Relaxed surfaces of Ca2As2O7 (C2)

Miller indices refer to the conventional cell with roughly a = 7.0 Å, b = 9.2 Å, c = 4.9 Å, beta = 101.3°. A slab's termination, or an adsorbate's site, needn't be the most stable one. Unless it was free, the lattice is the bulk crystal's, which may come from another functional.

A (110) slab (4 As, 4 Ca and 14 O atoms), relaxed in r2SCAN+rVV10 with the first 9 atoms held:
22
Lattice="4.8868 0 0 0.6966 5.7821 0 0 0 24.8617" pbc="T T F"
O 3.897 3.671 10.188
As 4.831 4.845 10.925
Ca 2.443 2.305 11.395
O 3.228 0.183 11.767
O 1.221 4.248 11.813
O 0.99 1.541 13.049
O 3.666 3.263 13.136
Ca 2.443 5.194 13.545
As 4.942 2.584 13.963
O 4.859 1.616 7.414
O 2.292 5.098 7.725
Ca 3.351 3.156 8.061
As 0.919 0.669 8.4
O 2.003 1.706 9.181
O 4.702 0.122 9.657
O 0.9 3.769 14.792
O 4.338 1.357 15.065
O 2.14 0.009 15.776
As 3.323 1 16.464
Ca 1.555 4.288 16.865
O 2.785 2.437 17.092
O 4.253 0.069 17.477

A (011) slab (10 As, 10 Ca and 35 O atoms), relaxed in r2SCAN+rVV10 with the first 22 atoms held:
55
Lattice="7.0442 0 0 -0.9666 10.4402 0 0 0 25.3687" pbc="T T F"
O 1.97 0.628 10.852
As 1.845 4.325 10.914
O 1.552 5.963 11.074
Ca 3.039 7.709 11.379
O 5.994 4.557 11.474
O 3.605 9.928 11.766
Ca -0.483 6.788 11.855
O 0.896 8.599 12.134
O 1.659 3.488 12.345
As 0.71 10.25 12.28
O 0 0.225 12.549
As 5.367 0.204 13.042
O 4.526 6.947 12.98
O 5.074 1.842 13.202
Ca 6.561 3.588 13.507
O 2.472 0.436 13.602
O 0.083 5.806 13.894
Ca 3.039 2.667 13.983
O 4.418 4.477 14.262
As 4.232 6.129 14.408
O 4.215 9.807 14.473
O 2.556 6.544 14.677
O 1.335 7.83 6.962
O 5.164 7.74 7.532
Ca -0.211 6.27 7.644
O 2.172 0.111 8.079
As 1.414 8.886 8.236
O 5.558 4.853 8.726
As 5.366 8.493 8.988
O 5.146 10.151 9.049
Ca 0.524 1.431 9.303
O 0.102 8.227 9.251
O 2.731 8.704 9.265
O 1.162 3.596 9.58
Ca 4.038 0.524 9.763
O 5.405 2.348 9.85
As 5.214 4.005 10.104
O 5 7.615 10.358
O 3.566 4.308 10.563
O 1.071 2.773 14.987
As 0.883 6.437 15.221
O 0.577 8.072 15.507
Ca 2.052 9.834 15.559
O 4.965 6.749 15.78
O 3.332 1.662 16.082
O 5.968 2.145 16.054
Ca 5.535 8.957 16.103
O 0.937 0.23 16.303
As 0.705 1.885 16.352
O 0.701 5.533 16.594
As 4.661 1.514 17.097
O 3.904 10.29 17.279
Ca 6.289 4.173 17.584
O 0.879 2.664 17.798
O 4.754 2.61 18.336

A (021) slab (8 As, 8 Ca and 28 O atoms), relaxed in r2SCAN+rVV10 with the first 20 atoms held:
44
Lattice="7.0442 0 0 2.5555 6.6678 0 0 0 28.8514" pbc="T T F"
O 3.605 2.669 12.073
Ca 3.039 0.443 12.414
As 7.754 3.139 12.457
O 6.078 3.617 12.579
O 4.108 5.358 12.682
O 0.896 1.527 12.846
As 4.401 3.755 13.054
Ca 9.116 6.389 13.159
O 8.55 4.154 13.511
O 4.526 0.231 14.174
O 4.215 3.418 14.677
O 2.639 6.11 15.405
Ca 2.072 3.884 15.747
As 6.788 6.58 15.789
O 2.556 0.391 15.911
O 7.63 2.132 16.015
O 6.974 4.968 16.178
As 0.879 0.529 16.386
Ca 5.594 3.163 16.491
O 5.028 0.927 16.843
O 1.216 0.707 7.859
O 7.559 5.771 8.807
O 4.372 4.832 9.214
As 4.073 6.525 9.217
Ca 6.446 3.893 9.305
O 5.285 1.868 9.503
Ca 3.141 2.863 9.843
As 5.48 0.235 9.92
O 2.683 0.632 10.163
O 2.684 6.62 10.31
O 8.081 3.415 10.826
O 7.538 6.565 11.488
O 3.657 3.722 17.413
O 0.689 0.23 18.038
O 1.47 3.694 18.587
O 5.965 2.973 18.76
Ca 5.52 0.735 19.026
As 3.166 3.401 18.984
O 3.371 1.773 19.419
As 7.13 3.767 19.689
O 6.813 5.46 19.699
Ca 4.753 6.441 19.685
O 3.631 4.547 20.09
O 7.468 2.928 21.047

A (31-2) slab (12 As, 12 Ca and 42 O atoms), relaxed in r2SCAN+rVV10 with the first 24 atoms held:
66
Lattice="7.1407 0 0 0.6368 12.0636 0 0 0 25.5712" pbc="T T F"
O 2.816 9.878 10.794
O 1.067 2.679 11.144
Ca 0.732 4.956 11.372
O 3.014 5.389 11.402
As 4.313 4.379 11.658
O 6.366 0.688 11.775
O 6.536 9.116 11.871
As 0.664 1.43 12.18
O 5.705 5.16 12.152
O 1.896 0.344 12.455
Ca 4.187 0.787 12.483
O 3.931 3.063 12.611
O 2.819 7.927 12.961
Ca 2.484 10.205 13.188
O 4.766 10.638 13.219
As 6.065 9.627 13.475
O 0.978 5.936 13.592
O 0.511 2.301 13.688
As 2.416 6.679 13.996
O 7.457 10.409 13.969
O 3.649 5.593 14.272
Ca 5.939 6.036 14.3
O 5.684 8.311 14.427
O 3.934 1.112 14.777
O 7.171 6.998 7.557
O 5.179 4.603 7.693
Ca 4.915 6.755 7.767
O 3.4 2.546 8.208
O 3.854 10.32 8.304
O 6.145 2.063 8.481
As 4.885 3.19 8.515
O 2.73 6.862 8.463
As 1.141 6.379 8.589
Ca 1.322 2.329 8.875
O 0.966 4.798 9.083
O 7.025 9.698 9.27
O 1.288 0.091 9.406
Ca 6.67 11.947 9.503
As 3.272 11.085 9.645
O 5.276 7.551 9.921
O 4.975 3.64 10.232
O 0.765 7.235 10.271
As 6.618 8.481 10.261
O 4.546 12.02 10.336
Ca 3.148 7.74 10.696
Ca 3.542 3.256 14.937
O 2.803 11.066 15.336
As 7.275 2.595 15.352
O 5.962 3.807 15.379
O 2.063 7.682 15.37
O 1.455 3.481 15.84
As 4.086 12.02 15.974
O 6.797 1.281 16.166
Ca 0.673 11.114 16.177
O 5.402 10.929 16.267
O 5.698 6.226 16.595
Ca 5.312 8.682 16.744
As 5.571 4.635 17.077
As 1.842 7.86 17.126
O 0.527 8.923 17.147
O 3.996 4.112 17.194
O 2.885 0.81 17.271
O 3.271 8.515 17.64
O 1.523 6.359 17.756
Ca 1.823 4.23 17.929
O 6.686 4.02 18.109

A (010) slab (6 As, 6 Ca and 21 O atoms), relaxed in r2SCAN+rVV10 with the first 11 atoms held:
33
Lattice="4.8868 0 0 1.3933 6.9051 0 0 0 27.8981" pbc="T T F"
Ca 3.14 3.453 12.148
O 1.686 1.669 12.523
O 4.594 5.236 12.523
O 0 0 13.66
As 0.752 1.559 13.905
As 5.528 5.346 13.905
O 4.363 2.628 13.956
O 1.917 4.277 13.956
O 1.659 1.566 15.306
O 4.621 5.339 15.306
Ca 3.14 3.453 15.75
Ca 2.443 0 7.719
O 4.037 1.589 7.798
O 2.243 5.316 7.798
O 0.697 3.453 8.943
As 4.839 1.905 9.218
As 1.441 5 9.218
O 1.274 0.884 9.393
O 5.006 6.021 9.393
O 3.916 1.922 10.616
O 2.364 4.983 10.616
Ca 2.443 0 11.132
Ca 2.443 0 16.767
O 3.907 1.928 17.292
O 2.373 4.977 17.292
O 1.27 0.884 18.508
O 5.01 6.021 18.508
As 4.836 1.906 18.686
As 1.444 4.999 18.686
O 0.697 3.453 18.959
O 4.037 1.59 20.107
O 2.244 5.315 20.107
Ca 2.443 0 20.18

A (10-1) slab (10 As, 10 Ca and 35 O atoms), relaxed in r2SCAN+rVV10 with the first 29 atoms held:
55
Lattice="7.7385 0 0 0 9.2764 0 0 0 28.2576" pbc="T T F"
O 5.141 1.39 11.87
Ca 3.309 2.801 11.949
O 7.178 4.891 11.949
Ca 3.309 6.403 11.949
O 5.06 7.883 11.942
O 1.478 1.39 12.027
O 1.558 7.883 11.955
O 4.597 4.595 12.667
As 5.464 0.008 12.754
As 6.127 4.646 13.324
O 6.994 9.233 13.41
O 4.412 0.253 14.129
Ca 0.543 1.764 14.129
O 2.294 3.245 14.122
O 6.53 3.245 14.136
O 2.374 6.028 14.051
Ca 0.543 7.439 14.129
O 6.45 6.028 14.207
O 1.831 9.233 14.848
As 2.697 4.646 14.934
As 3.361 0.008 15.504
O 4.227 4.595 15.59
O 7.347 1.39 16.231
Ca 5.515 2.801 16.309
O 1.646 4.891 16.309
Ca 5.515 6.403 16.309
O 3.764 7.883 16.316
O 7.266 7.883 16.302
O 3.684 1.39 16.387
O 2.654 0.962 7.488
O 5.049 0.096 8.849
As 3.539 0.925 8.83
O 3.91 2.357 9.673
O 0.042 6.122 9.685
Ca 6.208 1.859 9.839
O 0.051 3.342 9.772
Ca 6.257 7.704 9.756
O 2.73 9.129 10.059
O 7.635 0.064 10.254
As 0.479 4.749 10.505
As 1.356 0.013 11.089
O 2.053 4.723 11.1
As 7.468 0.013 17.169
O 6.772 4.723 17.158
As 0.607 4.749 17.752
O 1.19 0.064 18.004
O 6.094 9.129 18.198
Ca 2.617 1.859 18.419
O 1.035 3.342 18.485
Ca 2.568 7.704 18.502
O 4.915 2.357 18.585
O 1.044 6.122 18.573
O 3.776 0.096 19.409
As 5.286 0.925 19.427
O 6.171 0.962 20.769

A (33-2) slab (14 As, 14 Ca and 49 O atoms), relaxed in r2SCAN+rVV10 with the first 30 atoms held:
77
Lattice="5.8239 0 0 0.9426 16.9092 0 0 0 25.5465" pbc="T T F"
O 5.891 11.314 10.759
O 5.053 13.984 10.924
As 6.331 12.907 10.964
Ca 0.433 3.873 11.084
O 3.474 6.702 11.067
Ca 1.153 9.347 11.346
As 1.008 0.341 11.421
O 3.179 16.128 11.547
O 3.176 10.433 11.631
O 1.53 1.902 11.679
O 2.215 4.692 12.348
O 1.51 13.137 12.278
O 1.377 7.362 12.513
As 2.655 6.285 12.554
O 5.623 0.081 12.656
Ca 3.524 14.161 12.674
Ca 3.301 2.725 12.936
As 4.099 10.629 13.01
O 5.327 9.506 13.137
O 5.324 3.811 13.22
O 4.621 12.189 13.269
O 3.658 6.515 13.867
O 5.306 14.98 13.937
O 3.526 0.74 14.102
As 5.746 16.573 14.143
O 2.89 10.368 14.245
Ca 5.672 7.539 14.263
Ca 6.392 13.013 14.525
As 0.423 4.007 14.599
O 1.651 2.885 14.726
O 2.506 12.879 7.41
O 0.564 7.618 7.507
O 4.994 10.135 7.84
O 6.096 14.781 7.976
Ca 1.64 5.686 8.126
Ca 0.931 0.822 8.18
As 1.805 14.168 8.192
O 5.187 2.601 8.277
As 6.105 9.028 8.329
O 2.829 15.508 8.318
O 3.587 6.687 8.403
O 2.525 3.706 8.751
Ca 3.304 11.271 8.929
O 3.015 1.074 8.982
O 1.681 9.612 9.062
As 3.756 2.601 9.183
Ca 4.736 15.851 9.584
As 4.556 6.788 9.714
O 5.827 5.706 9.812
O 1.767 13.295 9.786
O 5.276 8.357 9.898
O 0.036 0.154 10.069
O 4.214 2.906 10.782
O 2.602 13.99 14.838
O 0.968 5.541 14.954
O 0.981 16.793 15.421
O 4.912 3.584 15.692
O 1.456 8.595 15.702
As 2.224 10.145 15.824
O 0.992 11.27 15.95
Ca 2.045 1.065 16.02
As 3.021 14.318 16.445
O 5.084 7.3 16.541
Ca 3.383 5.667 16.626
O 3.787 15.835 16.628
O 3.399 10.129 16.955
O 4.192 13.191 16.951
O 3.945 1.425 17.262
As 4.944 2.787 17.333
As 0.643 7.911 17.285
O 1.564 14.375 17.309
Ca 5.879 16.159 17.361
O 0.657 2.196 17.569
Ca 5.171 11.268 17.56
O 1.773 6.819 17.765
O 4.249 4.086 18.1
O 6.213 9.304 18.141

A (221) slab (10 As, 10 Ca and 35 O atoms), relaxed in r2SCAN+rVV10 with the first 25 atoms held:
55
Lattice="5.8239 0 0 0.3947 11.9542 0 0 0 28.4041" pbc="T T F"
O 1.181 7.746 11.811
O 3.024 2.99 11.902
O 4.294 0.334 12.006
Ca 4.807 4.466 12.202
O 4.567 9.093 12.206
As 1.999 6.515 12.743
O 5.739 2.501 13.041
O 0.996 5.209 13.01
As 4.816 1.145 13.364
Ca 1.938 3.163 13.947
O 2.693 10.458 13.974
O 0.201 0.091 14.059
O 2.44 7.29 14.15
O 3.71 4.633 14.254
Ca 4.222 8.765 14.45
O 3.588 1.438 14.455
As 1.415 10.814 14.991
O 5.155 6.801 15.289
O 0.412 9.508 15.258
As 4.232 5.445 15.612
O 1.714 2.804 16.222
Ca 1.354 7.462 16.196
O 5.441 4.391 16.307
O 1.855 11.589 16.398
O 3.125 8.933 16.502
O 5.607 4.58 7.885
O 2.425 4.931 8.894
As 0.872 4.433 9.11
Ca 4.189 6.113 9.266
O 3.816 1.806 9.512
O 1.116 2.714 9.705
O 5.146 8.121 9.7
Ca 5.566 0.539 10.117
O 5.889 5.144 10.41
As 2.565 2.093 10.554
O 0.815 10.195 10.757
O 1.771 0.662 10.988
As 5.78 8.768 11.079
O 3.302 6.181 11.737
Ca 2.883 10.646 11.773
Ca 3.289 1.236 16.615
O 2.99 5.72 16.714
As 0.455 3.201 17.27
O 4.421 11.241 17.397
O 5.314 1.836 17.549
As 3.611 9.822 17.845
O 0.283 6.777 17.977
Ca 0.616 11.382 18.274
O 1.029 3.816 18.691
O 5.063 9.2 18.688
O 2.373 10.139 18.895
Ca 2.017 5.812 19.11
As 5.322 7.484 19.294
O 3.775 6.986 19.55
O 0.615 7.351 20.494
